Relaxed crystal structures

Cd2ZnSe3 (Pnma), relaxed in r2SCAN+rVV10:
{"group": "Pnma", "cell": {"a": 6.861, "b": 12.753, "c": 7.346}, "sites": [["Cd", "8d", 0.1799, 0.093, 0.0869], ["Zn", "4c", 0.1783, 0.25, 0.5919], ["Se", "4c", 0.3213, 0.25, 0.8961], ["Se", "8d", 0.2889, 0.0947, 0.4284]]}

CdZnI4 (P-3m1), relaxed in r2SCAN+rVV10:
{"group": "P-3m1", "cell": {"a": 4.224, "c": 28.118}, "sites": [["Cd", "1a", 0, 0, 0], ["Cd", "1b", 0, 0, 0.5], ["Zn", "2d", "1/3", "2/3", 0.2335], ["I", "2d", "1/3", "2/3", 0.0615], ["I", "2d", "2/3", "1/3", 0.186], ["I", "2d", "1/3", "2/3", 0.319], ["I", "2d", "2/3", "1/3", 0.4384]]}

CdZn2O3 (R3m), relaxed in r2SCAN+rVV10:
{"group": "R3m", "cell": {"a": 3.276, "c": 24.048}, "sites": [["Cd", "3a", 0, 0, 0.3811], ["Zn", "3a", 0, 0, 0.1519], ["Zn", "3a", 0, 0, 0.9262], ["O", "3a", 0, 0, 0.0054], ["O", "3a", 0, 0, 0.7876], ["O", "3a", 0, 0, 0.2316]]}

Cd4ZnS5 (P3m1), relaxed in r2SCAN+rVV10:
{"group": "P3m1", "cell": {"a": 4.06, "c": 33.454}, "sites": [["Zn", "1b", "1/3", "2/3", 0], ["Zn", "1c", "2/3", "1/3", 0.089], ["Cd", "1b", "1/3", "2/3", 0.1855], ["Cd", "1c", "2/3", "1/3", 0.2882], ["Cd", "1b", "1/3", "2/3", 0.3909], ["Cd", "1c", "2/3", "1/3", 0.4936], ["Cd", "1b", "1/3", "2/3", 0.5963], ["Cd", "1c", "2/3", "1/3", 0.699], ["Cd", "1b", "1/3", "2/3", 0.8017], ["Cd", "1c", "2/3", "1/3", 0.9046], ["S", "1b", "1/3", "2/3", 0.0697], ["S", "1c", "2/3", "1/3", 0.1585], ["S", "1b", "1/3", "2/3", 0.261], ["S", "1c", "2/3", "1/3", 0.3637], ["S", "1b", "1/3", "2/3", 0.4664], ["S", "1c", "2/3", "1/3", 0.5691], ["S", "1b", "1/3", "2/3", 0.6718], ["S", "1c", "2/3", "1/3", 0.7745], ["S", "1b", "1/3", "2/3", 0.8772], ["S", "1c", "2/3", "1/3", 0.9803]]}

Cd4ZnS5 (R3m), relaxed in r2SCAN+rVV10:
{"group": "R3m", "cell": {"a": 4.057, "c": 100.423}, "sites": [["Zn", "3a", 0, 0, 0], ["Zn", "3a", 0, 0, 0.6962], ["Cd", "3a", 0, 0, 0.395], ["Cd", "3a", 0, 0, 0.096], ["Cd", "3a", 0, 0, 0.7969], ["Cd", "3a", 0, 0, 0.4978], ["Cd", "3a", 0, 0, 0.1988], ["Cd", "3a", 0, 0, 0.8997], ["Cd", "3a", 0, 0, 0.6006], ["Cd", "3a", 0, 0, 0.3016], ["S", "3a", 0, 0, 0.0232], ["S", "3a", 0, 0, 0.7193], ["S", "3a", 0, 0, 0.4201], ["S", "3a", 0, 0, 0.1211], ["S", "3a", 0, 0, 0.822], ["S", "3a", 0, 0, 0.523], ["S", "3a", 0, 0, 0.2239], ["S", "3a", 0, 0, 0.9248], ["S", "3a", 0, 0, 0.6257], ["S", "3a", 0, 0, 0.3268]]}
